Relaxed crystal structures

K2NaCuH6 (I4/mmm), relaxed in r2SCAN:
{"group": "I4/mmm", "cell": {"a": 5.489, "c": 9.42}, "sites": [["K", "4d", 0, 0.5, 0.25], ["Na", "2b", 0, 0, 0.5], ["Cu", "2a", 0, 0, 0], ["H", "8h", 0.1935, 0.1935, 0], ["H", "4e", 0, 0, 0.2719]]}

KCuH4 (I4/mcm), relaxed in r2SCAN:
{"group": "I4/mcm", "cell": {"a": 5.736, "c": 10.012}, "sites": [["K", "4a", 0, 0, 0.25], ["Cu", "4d", 0, 0.5, 0], ["H", "16l", 0.131, 0.631, 0.1039]]}

KNaCd2H6 (R32), relaxed in r2SCAN:
{"group": "R32", "cell": {"a": 5.682, "c": 13.948}, "sites": [["K", "3a", 0, 0, 0], ["Na", "3b", 0, 0, 0.5], ["Cd", "6c", 0, 0, 0.2497], ["H", "9d", 0.5292, 0, 0], ["H", "9e", 0.4432, 0, 0.5]]}

NaBa2AgH6 (Fm-3m), relaxed in r2SCAN:
{"group": "Fm-3m", "cell": {"a": 8.37}, "sites": [["Ba", "8c", 0.25, 0.25, 0.25], ["Na", "4a", 0, 0, 0], ["Ag", "4b", 0.5, 0.5, 0.5], ["H", "24e", 0.26, 0, 0]]}

Cs2NaCuH6 (I4/mmm), relaxed in r2SCAN:
{"group": "I4/mmm", "cell": {"a": 5.999, "c": 10.652}, "sites": [["Cs", "4d", 0, 0.5, 0.25], ["Na", "2b", 0, 0, 0.5], ["Cu", "2a", 0, 0, 0], ["H", "8h", 0.1773, 0.1773, 0], ["H", "4e", 0, 0, 0.3039]]}
